Relaxed structures from a DFT study of O on C's site at the antiphase boundary on (110) in SiC (F-43m)

They can include metastable forms and reference structures, such as a clean host or a free molecule. Learned potentials proposed many of the starting structures, and made any amorphous part.

A guest at one site (C175OSi176), relaxed in r2SCAN:
352
Lattice="6.1609 -8.7129 0 6.1609 8.7129 0 0 0 34.0665" pbc="T T T"
Si 7.732 -6.268 0.621
C 6.164 7.807 0.642
Si 4.619 -6.325 0.672
C 6.178 -5.259 0.697
Si 1.542 -1.972 0.666
Si 4.622 -1.964 0.681
Si 7.696 -1.97 0.664
Si 10.764 -1.975 0.68
C 3.065 -0.857 0.693
C 6.157 -0.879 0.679
C 9.228 -0.885 0.667
Si 4.638 2.397 0.667
Si 7.707 2.384 0.668
C 3.094 3.482 0.677
C 6.171 3.478 0.676
C 9.246 3.475 0.677
Si 3.085 -4.154 2.221
Si 6.16 -4.145 2.22
Si 9.252 -4.142 2.22
C 4.621 -3.061 2.204
C 7.702 -3.06 2.205
Si 11.951 -0.059 2.226
Si 3.159 0.195 2.221
Si 6.166 0.207 2.221
Si 9.235 0.186 2.221
C 4.629 1.311 2.204
C 7.697 1.296 2.205
C 10.747 1.322 2.204
O 1.76 1.46 2.204
Si 6.161 4.56 2.221
C 4.623 5.639 2.204
C 7.703 5.657 2.205
Si 4.619 -6.324 3.734
Si 1.542 -1.973 3.74
Si 4.622 -1.964 3.725
Si 7.695 -1.97 3.743
Si 10.761 -1.974 3.726
Si 4.637 2.398 3.739
Si 7.706 2.384 3.739
Si 7.73 -6.272 3.78
C 6.176 -5.258 3.753
C 3.066 -0.859 3.758
C 6.157 -0.881 3.773
C 9.226 -0.887 3.786
C 3.093 3.48 3.772
C 6.171 3.477 3.776
C 9.245 3.473 3.775
C 6.162 7.8 3.815
C 4.62 -3.062 5.239
C 1.543 1.289 5.212
C 4.623 1.297 5.248
C 10.784 1.291 5.245
Si 6.162 -8.503 5.33
Si 3.078 -4.147 5.325
Si 6.167 -4.148 5.323
Si 9.241 -4.141 5.335
C 7.699 -3.066 5.251
Si 3.085 0.214 5.325
Si 6.166 0.213 5.326
Si 9.236 0.209 5.329
C 7.702 1.296 5.253
Si 6.163 4.571 5.326
C 4.616 5.646 5.254
C 7.706 5.652 5.25
Si 4.618 -6.343 6.774
Si 7.699 -6.337 6.759
Si 1.541 -1.979 6.771
Si 4.624 -1.984 6.772
Si 7.702 -1.98 6.774
Si 10.782 -1.982 6.775
Si 4.624 2.375 6.777
Si 7.702 2.377 6.775
C 6.158 -5.249 6.899
C 3.082 -0.887 6.899
C 6.162 -0.888 6.905
C 9.243 -0.888 6.908
C 3.079 3.462 6.905
C 6.163 3.47 6.906
C 9.243 3.468 6.905
C 6.164 7.828 6.907
C 6.161 -4.56 8.386
C 3.082 -0.201 8.387
C 6.162 -0.202 8.391
C 9.242 -0.202 8.394
C 3.081 4.154 8.389
C 6.162 4.156 8.392
C 9.242 4.155 8.391
C 6.16 8.51 8.393
Si 4.62 -3.465 8.519
Si 7.702 -3.464 8.52
Si 1.538 0.889 8.514
Si 4.623 0.892 8.521
Si 7.702 0.893 8.522
Si 10.781 0.891 8.523
Si 4.622 5.25 8.521
Si 7.702 5.25 8.521
Si 6.161 -5.659 9.969
C 4.622 -2.384 10.043
C 7.701 -2.385 10.045
Si 3.081 -1.302 9.97
Si 6.162 -1.302 9.972
Si 9.242 -1.302 9.973
C 1.541 1.973 10.038
C 4.621 1.973 10.045
C 7.702 1.974 10.047
C 10.782 1.973 10.046
Si 3.082 3.055 9.97
Si 6.162 3.056 9.972
Si 9.242 3.055 9.972
C 4.62 6.328 10.047
C 7.702 6.33 10.046
Si 6.161 7.41 9.973
C 6.162 -4.563 11.522
C 3.081 -0.205 11.522
C 6.162 -0.206 11.524
C 9.242 -0.206 11.525
C 3.081 4.15 11.523
C 6.162 4.151 11.525
C 9.242 4.151 11.524
C 6.161 8.507 11.524
Si 4.621 -3.475 11.559
Si 7.702 -3.475 11.56
Si 1.541 0.881 11.556
Si 4.622 0.882 11.56
Si 7.702 0.882 11.561
Si 10.782 0.881 11.56
Si 4.621 5.238 11.561
Si 7.702 5.238 11.56
Si 6.161 -5.655 13.076
C 4.621 -2.386 13.092
C 7.702 -2.386 13.093
Si 3.081 -1.298 13.076
Si 6.162 -1.298 13.077
Si 9.242 -1.298 13.078
C 1.541 1.97 13.09
C 4.621 1.97 13.093
C 7.702 1.97 13.094
C 10.782 1.97 13.093
Si 3.081 3.058 13.077
Si 6.162 3.058 13.078
Si 9.242 3.058 13.077
C 4.621 6.327 13.093
C 7.702 6.327 13.093
Si 6.162 7.415 13.077
C 6.162 -4.564 14.62
Si 4.621 -3.474 14.628
Si 7.702 -3.474 14.628
C 3.081 -0.207 14.62
C 6.162 -0.207 14.621
C 9.242 -0.207 14.622
Si 1.541 0.883 14.627
Si 4.622 0.883 14.628
Si 7.702 0.883 14.629
Si 10.782 0.883 14.628
C 3.081 4.149 14.621
C 6.162 4.15 14.621
C 9.242 4.15 14.621
Si 4.621 5.239 14.628
Si 7.702 5.239 14.628
C 6.162 8.506 14.621
Si 6.162 -5.653 16.166
C 4.622 -2.386 16.165
C 7.702 -2.386 16.166
Si 3.081 -1.297 16.166
Si 6.162 -1.297 16.166
Si 9.242 -1.297 16.166
C 1.541 1.971 16.165
C 4.622 1.971 16.166
C 7.702 1.971 16.166
C 10.782 1.971 16.166
Si 3.081 3.059 16.166
Si 6.162 3.06 16.166
Si 9.242 3.06 16.166
C 4.621 6.327 16.166
C 7.702 6.327 16.166
Si 6.162 7.416 16.166
C 6.162 -4.563 17.71
Si 4.622 -3.474 17.704
Si 7.702 -3.474 17.704
C 3.081 -0.207 17.71
C 6.162 -0.207 17.71
C 9.242 -0.207 17.71
Si 1.541 0.883 17.703
Si 4.622 0.883 17.704
Si 7.702 0.883 17.704
Si 10.782 0.883 17.704
C 3.081 4.15 17.71
C 6.162 4.15 17.71
C 9.242 4.15 17.71
Si 4.622 5.239 17.704
Si 7.702 5.239 17.704
C 6.162 8.506 17.71
C 4.622 -2.386 19.238
C 7.702 -2.386 19.238
C 1.541 1.971 19.238
C 4.622 1.971 19.238
C 7.702 1.971 19.238
C 10.783 1.971 19.238
C 4.622 6.327 19.238
C 7.702 6.327 19.238
Si 6.162 -5.654 19.255
Si 3.081 -1.298 19.255
Si 6.162 -1.298 19.255
Si 9.242 -1.298 19.255
Si 3.081 3.059 19.255
Si 6.162 3.059 19.255
Si 9.242 3.059 19.255
Si 6.162 7.415 19.255
C 6.162 -4.561 20.808
Si 4.622 -3.474 20.772
Si 7.702 -3.474 20.772
C 3.082 -0.205 20.808
C 6.162 -0.205 20.808
C 9.242 -0.205 20.808
Si 1.541 0.882 20.773
Si 4.622 0.882 20.772
Si 7.702 0.882 20.772
Si 10.783 0.882 20.772
C 3.082 4.152 20.808
C 6.162 4.152 20.808
C 9.242 4.152 20.808
Si 4.622 5.239 20.772
Si 7.702 5.239 20.772
C 6.162 8.508 20.808
C 4.622 -2.383 22.286
C 7.702 -2.383 22.286
C 1.541 1.974 22.287
C 4.622 1.974 22.286
C 7.702 1.974 22.286
C 10.783 1.974 22.286
C 4.622 6.33 22.286
C 7.702 6.33 22.286
Si 6.162 -5.657 22.361
Si 3.082 -1.301 22.361
Si 6.162 -1.301 22.361
Si 9.243 -1.301 22.36
Si 3.082 3.056 22.361
Si 6.162 3.056 22.361
Si 9.242 3.056 22.361
Si 6.162 7.412 22.361
Si 4.622 -3.463 23.812
Si 7.702 -3.464 23.812
Si 1.541 0.893 23.813
Si 4.622 0.893 23.812
Si 7.702 0.893 23.811
Si 10.783 0.893 23.811
Si 4.622 5.25 23.811
Si 7.702 5.25 23.812
C 6.162 -4.557 23.942
C 3.082 -0.201 23.942
C 6.162 -0.201 23.941
C 9.243 -0.201 23.941
C 3.082 4.155 23.941
C 6.162 4.156 23.941
C 9.243 4.156 23.941
C 6.162 8.512 23.941
C 6.162 -5.244 25.429
C 3.082 -0.887 25.429
C 6.162 -0.888 25.428
C 9.243 -0.888 25.428
C 3.082 3.468 25.428
C 6.162 3.469 25.428
C 9.243 3.469 25.428
C 6.162 7.826 25.428
Si 4.622 -6.338 25.559
Si 7.702 -6.338 25.561
Si 1.541 -1.981 25.559
Si 4.622 -1.981 25.559
Si 7.703 -1.981 25.558
Si 10.783 -1.981 25.558
Si 4.622 2.375 25.558
Si 7.703 2.375 25.558
Si 6.162 -8.5 27.01
Si 3.082 -4.144 27.009
Si 6.163 -4.144 27.01
Si 9.243 -4.144 27.009
Si 3.082 0.213 27.011
Si 6.163 0.213 27.009
Si 9.243 0.213 27.008
Si 6.163 4.569 27.009
C 4.622 -3.062 27.085
C 7.703 -3.063 27.083
C 1.542 1.294 27.088
C 4.622 1.294 27.084
C 7.703 1.294 27.083
C 10.783 1.295 27.084
C 4.622 5.651 27.083
C 7.703 5.651 27.084
Si 4.622 -6.327 28.598
Si 7.703 -6.327 28.602
C 6.162 -5.24 28.564
Si 1.542 -1.97 28.598
Si 4.622 -1.97 28.599
Si 7.703 -1.971 28.596
Si 10.783 -1.97 28.597
C 3.082 -0.883 28.565
C 6.163 -0.884 28.561
C 9.243 -0.884 28.56
Si 4.623 2.386 28.597
Si 7.703 2.386 28.597
C 3.082 3.472 28.562
C 6.163 3.473 28.561
C 9.243 3.473 28.562
C 6.163 7.83 28.562
Si 6.159 -8.504 30.114
Si 3.082 -4.147 30.114
Si 6.161 -4.147 30.115
Si 9.244 -4.147 30.112
C 4.622 -3.059 30.133
C 7.703 -3.06 30.131
Si 3.084 0.21 30.116
Si 6.163 0.209 30.113
Si 9.244 0.208 30.112
C 1.541 1.296 30.142
C 4.623 1.297 30.13
C 7.703 1.297 30.13
C 10.783 1.297 30.131
Si 6.162 4.567 30.112
C 4.623 5.654 30.129
C 7.703 5.655 30.133
Si 4.62 -6.329 31.663
Si 7.702 -6.321 31.675
C 6.159 -5.24 31.662
Si 1.541 -1.968 31.669
Si 4.625 -1.971 31.667
Si 7.703 -1.969 31.665
Si 10.782 -1.97 31.663
C 3.083 -0.88 31.664
C 6.163 -0.882 31.658
C 9.244 -0.882 31.655
Si 4.625 2.387 31.661
Si 7.703 2.387 31.665
C 3.081 3.471 31.657
C 6.163 3.476 31.656
C 9.244 3.475 31.658
C 6.163 7.834 31.658
Si 6.163 -8.508 33.198
Si 3.079 -4.152 33.2
Si 6.17 -4.154 33.201
Si 9.242 -4.145 33.189
C 4.621 -3.06 33.212
C 7.7 -3.063 33.201
Si 3.085 0.209 33.2
Si 6.167 0.208 33.199
Si 9.236 0.204 33.197
C 1.544 1.295 33.236
C 4.624 1.3 33.202
C 7.703 1.298 33.199
C 10.785 1.295 33.205
Si 6.165 4.566 33.199
C 4.618 5.649 33.198
C 7.706 5.655 33.202

A guest at one site (C175OSi176), relaxed in r2SCAN:
352
Lattice="6.1609 -8.7129 0 6.1609 8.7129 0 0 0 34.0665" pbc="T T T"
Si 7.672 -6.269 0.622
C 3.078 -0.908 0.642
Si 4.605 -6.317 0.667
C 6.148 -5.232 0.678
Si 1.54 -1.974 0.667
Si 4.639 -1.976 0.681
Si 7.707 -1.971 0.665
Si 10.781 -1.965 0.682
C 6.176 -0.886 0.668
C 9.246 -0.881 0.68
Si 4.623 2.387 0.673
Si 7.697 2.383 0.669
C 3.065 3.453 0.698
C 6.158 3.474 0.678
C 9.232 3.477 0.676
C 6.177 7.855 0.694
Si 6.083 -8.519 2.222
Si 3.081 -4.154 2.222
Si 6.151 -4.143 2.221
Si 9.243 -4.146 2.221
C 4.619 -3.075 2.205
C 7.701 -3.061 2.205
Si 3.452 -0.06 2.227
Si 6.168 0.185 2.222
Si 9.237 0.206 2.222
C 4.656 1.321 2.205
C 7.707 1.295 2.206
C 10.774 1.31 2.205
O 1.322 1.459 2.205
Si 6.158 4.558 2.222
C 4.621 5.65 2.205
C 7.7 5.656 2.205
Si 4.605 -6.316 3.74
Si 1.54 -1.974 3.74
Si 4.642 -1.975 3.726
Si 7.708 -1.972 3.744
Si 10.781 -1.965 3.726
Si 4.624 2.388 3.735
Si 7.697 2.383 3.74
Si 7.673 -6.273 3.781
C 6.149 -5.234 3.773
C 3.081 -0.914 3.816
C 6.177 -0.888 3.787
C 9.246 -0.883 3.774
C 3.067 3.454 3.754
C 6.158 3.472 3.776
C 9.233 3.475 3.777
C 6.176 7.852 3.759
C 1.538 1.288 5.213
C 4.619 1.29 5.246
C 10.78 1.295 5.249
C 4.622 5.65 5.24
Si 6.157 -8.5 5.326
Si 3.079 -4.143 5.327
Si 6.162 -4.142 5.336
Si 9.236 -4.149 5.324
C 4.626 -3.068 5.255
C 7.704 -3.068 5.252
Si 3.081 0.208 5.331
Si 6.167 0.208 5.33
Si 9.237 0.212 5.327
C 7.701 1.294 5.254
Si 6.164 4.565 5.326
C 7.697 5.651 5.251
Si 4.618 -6.339 6.778
Si 7.704 -6.338 6.759
Si 1.54 -1.98 6.772
Si 4.621 -1.983 6.776
Si 7.701 -1.982 6.775
Si 10.78 -1.985 6.772
Si 4.624 2.369 6.775
Si 7.701 2.376 6.776
C 6.163 -5.252 6.906
C 3.079 -0.886 6.907
C 6.16 -0.889 6.909
C 9.242 -0.889 6.906
C 3.084 3.463 6.9
C 6.16 3.467 6.906
C 9.241 3.469 6.907
C 6.161 7.825 6.9
C 6.161 -4.56 8.39
C 3.082 -0.204 8.394
C 6.162 -0.204 8.395
C 9.241 -0.203 8.392
C 3.081 4.152 8.387
C 6.161 4.153 8.392
C 9.241 4.155 8.393
C 6.161 8.511 8.388
Si 4.62 -3.464 8.522
Si 7.702 -3.466 8.521
Si 1.543 0.887 8.515
Si 4.622 0.889 8.524
Si 7.701 0.892 8.523
Si 10.781 0.891 8.522
Si 4.622 5.246 8.52
Si 7.701 5.249 8.522
Si 6.161 -5.659 9.971
C 4.622 -2.386 10.048
C 7.702 -2.386 10.046
Si 3.082 -1.304 9.974
Si 6.162 -1.303 9.974
Si 9.241 -1.303 9.973
C 1.54 1.972 10.038
C 4.621 1.972 10.046
C 7.702 1.972 10.048
C 10.782 1.972 10.046
Si 3.082 3.053 9.97
Si 6.162 3.054 9.973
Si 9.241 3.055 9.973
C 4.621 6.328 10.044
C 7.701 6.329 10.047
Si 6.161 7.41 9.971
C 6.162 -4.564 11.524
C 3.081 -0.207 11.524
C 6.162 -0.207 11.526
C 9.242 -0.207 11.525
C 3.081 4.149 11.523
C 6.161 4.15 11.525
C 9.242 4.15 11.526
C 6.161 8.506 11.523
Si 4.621 -3.477 11.561
Si 7.702 -3.477 11.561
Si 1.541 0.88 11.557
Si 4.621 0.88 11.561
Si 7.702 0.88 11.562
Si 10.782 0.88 11.561
Si 4.621 5.237 11.56
Si 7.701 5.237 11.561
Si 6.161 -5.656 13.077
C 4.621 -2.387 13.094
C 7.702 -2.388 13.094
Si 3.081 -1.299 13.078
Si 6.161 -1.3 13.079
Si 9.242 -1.299 13.078
C 1.541 1.969 13.091
C 4.621 1.969 13.094
C 7.702 1.969 13.095
C 10.782 1.969 13.094
Si 3.081 3.057 13.077
Si 6.161 3.057 13.078
Si 9.242 3.057 13.078
C 4.621 6.326 13.093
C 7.701 6.326 13.094
Si 6.161 7.414 13.077
C 6.161 -4.565 14.622
Si 4.621 -3.475 14.629
Si 7.701 -3.475 14.629
C 3.081 -0.208 14.622
C 6.161 -0.208 14.622
C 9.242 -0.208 14.622
Si 1.541 0.881 14.628
Si 4.621 0.881 14.629
Si 7.701 0.881 14.63
Si 10.782 0.881 14.629
C 3.081 4.148 14.621
C 6.161 4.148 14.622
C 9.242 4.148 14.622
Si 4.621 5.238 14.629
Si 7.701 5.238 14.629
C 6.161 8.505 14.621
Si 6.161 -5.655 16.167
C 4.621 -2.387 16.167
C 7.701 -2.387 16.166
Si 3.081 -1.298 16.167
Si 6.161 -1.298 16.167
Si 9.242 -1.298 16.167
C 1.54 1.969 16.166
C 4.621 1.969 16.167
C 7.701 1.969 16.167
C 10.782 1.969 16.166
Si 3.081 3.058 16.166
Si 6.161 3.058 16.167
Si 9.242 3.058 16.167
C 4.621 6.326 16.166
C 7.701 6.326 16.167
Si 6.161 7.415 16.167
C 6.161 -4.565 17.711
Si 4.621 -3.475 17.705
Si 7.701 -3.475 17.705
C 3.081 -0.208 17.711
C 6.161 -0.208 17.711
C 9.241 -0.208 17.711
Si 1.54 0.882 17.704
Si 4.621 0.882 17.705
Si 7.701 0.882 17.705
Si 10.782 0.882 17.705
C 3.081 4.148 17.711
C 6.161 4.148 17.711
C 9.241 4.148 17.711
Si 4.621 5.238 17.704
Si 7.701 5.238 17.705
C 6.161 8.505 17.711
C 4.621 -2.387 19.239
C 7.701 -2.387 19.239
C 1.54 1.969 19.239
C 4.621 1.97 19.239
C 7.701 1.97 19.239
C 10.782 1.969 19.239
C 4.621 6.326 19.239
C 7.701 6.326 19.239
Si 6.161 -5.655 19.256
Si 3.081 -1.299 19.256
Si 6.161 -1.299 19.256
Si 9.241 -1.299 19.256
Si 3.081 3.057 19.256
Si 6.161 3.058 19.256
Si 9.241 3.058 19.256
Si 6.161 7.414 19.256
C 6.161 -4.563 20.809
Si 4.621 -3.475 20.773
Si 7.701 -3.476 20.773
C 3.08 -0.206 20.809
C 6.161 -0.206 20.808
C 9.241 -0.206 20.809
Si 1.54 0.881 20.773
Si 4.621 0.881 20.773
Si 7.701 0.881 20.773
Si 10.782 0.881 20.773
C 3.08 4.15 20.809
C 6.161 4.15 20.809
C 9.241 4.15 20.808
Si 4.621 5.237 20.773
Si 7.701 5.238 20.773
C 6.161 8.507 20.809
C 4.621 -2.384 22.287
C 7.701 -2.384 22.287
C 1.54 1.972 22.288
C 4.621 1.973 22.287
C 7.701 1.973 22.287
C 10.781 1.972 22.287
C 4.621 6.329 22.287
C 7.701 6.329 22.287
Si 6.161 -5.659 22.362
Si 3.08 -1.302 22.362
Si 6.161 -1.302 22.361
Si 9.241 -1.302 22.362
Si 3.08 3.054 22.362
Si 6.161 3.054 22.362
Si 9.241 3.054 22.361
Si 6.161 7.411 22.362
Si 4.62 -3.465 23.812
Si 7.701 -3.465 23.812
Si 1.54 0.892 23.813
Si 4.621 0.892 23.812
Si 7.701 0.892 23.812
Si 10.781 0.892 23.812
Si 4.621 5.248 23.813
Si 7.701 5.248 23.812
C 6.161 -4.559 23.942
C 3.08 -0.202 23.942
C 6.161 -0.202 23.942
C 9.241 -0.202 23.942
C 3.08 4.154 23.943
C 6.161 4.154 23.942
C 9.241 4.154 23.942
C 6.161 8.511 23.943
C 6.161 -5.246 25.429
C 3.08 -0.888 25.429
C 6.161 -0.889 25.428
C 9.241 -0.889 25.429
C 3.08 3.467 25.43
C 6.161 3.468 25.429
C 9.241 3.468 25.429
C 6.161 7.824 25.43
Si 4.62 -6.339 25.559
Si 7.701 -6.339 25.562
Si 1.54 -1.982 25.56
Si 4.62 -1.983 25.559
Si 7.701 -1.983 25.559
Si 10.781 -1.983 25.56
Si 4.621 2.374 25.559
Si 7.701 2.374 25.559
Si 6.161 -8.501 27.012
Si 3.08 -4.145 27.009
Si 6.161 -4.145 27.009
Si 9.241 -4.145 27.011
Si 3.08 0.211 27.011
Si 6.161 0.211 27.009
Si 9.241 0.211 27.01
Si 6.161 4.568 27.01
C 4.62 -3.063 27.084
C 7.701 -3.064 27.084
C 1.54 1.293 27.088
C 4.62 1.293 27.085
C 7.701 1.293 27.084
C 10.781 1.293 27.085
C 4.62 5.65 27.086
C 7.701 5.65 27.085
Si 4.619 -6.328 28.598
Si 7.701 -6.328 28.603
C 6.16 -5.242 28.563
Si 1.54 -1.972 28.599
Si 4.62 -1.972 28.598
Si 7.7 -1.972 28.597
Si 10.781 -1.971 28.6
C 3.08 -0.885 28.563
C 6.161 -0.885 28.561
C 9.24 -0.885 28.562
Si 4.621 2.385 28.599
Si 7.701 2.385 28.597
C 3.08 3.471 28.565
C 6.161 3.472 28.562
C 9.24 3.472 28.562
C 6.161 7.829 28.565
Si 6.158 -8.504 30.117
Si 3.08 -4.147 30.113
Si 6.159 -4.148 30.113
Si 9.242 -4.148 30.115
C 4.62 -3.06 30.13
C 7.701 -3.061 30.132
Si 3.083 0.207 30.114
Si 6.159 0.207 30.113
Si 9.24 0.208 30.113
C 1.54 1.295 30.143
C 4.621 1.296 30.131
C 7.7 1.296 30.131
C 10.78 1.296 30.131
Si 6.16 4.565 30.115
C 4.62 5.653 30.134
C 7.7 5.654 30.134
Si 4.617 -6.327 31.661
Si 7.702 -6.322 31.675
C 6.161 -5.243 31.657
Si 1.54 -1.969 31.67
Si 4.621 -1.972 31.664
Si 7.7 -1.971 31.666
Si 10.778 -1.973 31.667
C 3.079 -0.881 31.658
C 6.159 -0.883 31.656
C 9.241 -0.883 31.659
Si 4.623 2.382 31.664
Si 7.7 2.386 31.665
C 3.083 3.472 31.663
C 6.159 3.473 31.659
C 9.24 3.475 31.657
C 6.159 7.831 31.665
Si 6.157 -8.505 33.2
Si 9.233 -4.155 33.202
Si 3.078 -4.148 33.2
Si 6.161 -4.146 33.19
C 4.624 -3.065 33.199
C 7.703 -3.064 33.202
Si 3.079 0.204 33.198
Si 6.167 0.203 33.198
Si 9.236 0.207 33.2
C 1.537 1.294 33.237
C 4.618 1.293 33.206
C 7.7 1.297 33.2
C 10.78 1.298 33.203
Si 6.164 4.56 33.201
C 4.621 5.652 33.213
C 7.697 5.654 33.203
